Relaxed structures: Hg0.5Cd0.5S/Zn0.75Mg0.25S0.4375Te0.5625 on InP(001)

Each layer is strained to the substrate's lattice, and an alloy is one quasirandom cell.

A superlattice of the two layers (Cd12Hg12Mg6S35Te13Zn18), relaxed in r2SCAN:
96
Lattice="8.3226 0 0 0 8.3226 0 0 0 35.0232" pbc="T T T"
Cd 4.186 4.122 0.745
Cd 8.317 4.31 0.662
Hg 0.036 8.275 0.666
Cd 4.132 8.321 0.798
S 2.065 4.164 2.159
S 6.274 4.188 2.187
S 2.061 8.291 2.247
S 6.261 8.28 2.194
Hg 2.049 2.094 3.675
Hg 6.274 2.067 3.652
Hg 2.1 6.198 3.723
Cd 6.245 6.236 3.703
S 4.167 2.087 5.14
S 8.318 2.081 5.193
S 4.188 6.216 5.192
S 8.314 6.231 5.179
Hg 4.16 0.012 6.643
Cd 4.158 4.133 6.649
Hg 8.315 4.162 6.689
Hg 0.004 8.312 6.671
S 2.101 4.17 8.144
S 6.211 4.152 8.147
S 6.236 0.001 8.16
S 2.089 8.319 8.16
Hg 2.089 2.088 9.647
Cd 6.237 2.082 9.611
Cd 2.084 6.24 9.627
Cd 6.231 6.233 9.602
S 4.191 2.092 11.124
S 8.297 2.105 11.101
S 4.166 6.238 11.087
S 8.31 6.214 11.067
Cd 4.187 8.314 12.548
Hg 8.269 8.311 12.543
Cd 4.169 4.178 12.58
Cd 8.308 4.17 12.587
S 2.078 4.183 14.024
S 2.081 8.319 13.967
S 6.237 4.2 14.067
S 6.217 8.303 14.079
Hg 2.099 2.057 15.458
Hg 6.216 2.099 15.537
Hg 2.076 6.287 15.508
Cd 6.245 6.244 15.585
S 0.025 2.075 16.975
S 4.124 2.089 17.026
S 0.017 6.271 17.04
S 4.138 6.275 17.029
Zn 0.019 0.048 18.199
Zn 4.137 0.021 18.218
Zn 0.109 4.136 18.15
Zn 4.023 4.184 18.181
S 2.077 0.051 19.429
S 6.239 0.052 19.413
S 2.057 4.126 19.478
Te 6.241 4.163 19.585
Zn 2.101 2.061 20.677
Mg 1.958 6.279 20.767
Zn 6.21 1.878 20.87
Mg 6.373 6.541 21.024
Te 0.059 1.979 22.291
Te 4.089 2.016 22.412
S 0.084 6.415 22.361
Te 4.086 6.283 22.523
Mg 8.319 4.364 23.652
Zn 0.167 8.233 23.899
Zn 4.131 4.123 23.984
Zn 3.935 0.014 24.132
S 1.967 8.289 25.449
Te 6.298 8.317 25.377
Te 6.28 4.107 25.451
Te 2.01 4.157 25.497
Zn 1.909 1.88 26.855
Zn 1.934 6.404 26.901
Zn 6.447 2.02 27.011
Mg 6.468 6.236 27.137
S 0.074 1.999 28.342
Te 4.123 2 28.317
Te 4.053 6.3 28.424
S 0.168 6.284 28.469
Zn 0.19 4.083 29.571
Zn 0.057 0.034 29.725
Zn 3.952 4.121 29.808
Zn 4.136 0.023 30.01
S 6.339 0.028 31.044
Te 6.312 4.143 31.02
S 1.998 0.042 31.123
S 1.994 4.077 31.092
Zn 2.045 2.056 32.35
Zn 6.275 1.928 32.401
Mg 1.891 6.222 32.426
Mg 6.455 6.44 32.589
Te 4.148 2.035 33.913
Te 0.009 2.096 33.981
Te 4.134 6.245 33.999
S 0.055 6.256 34.041
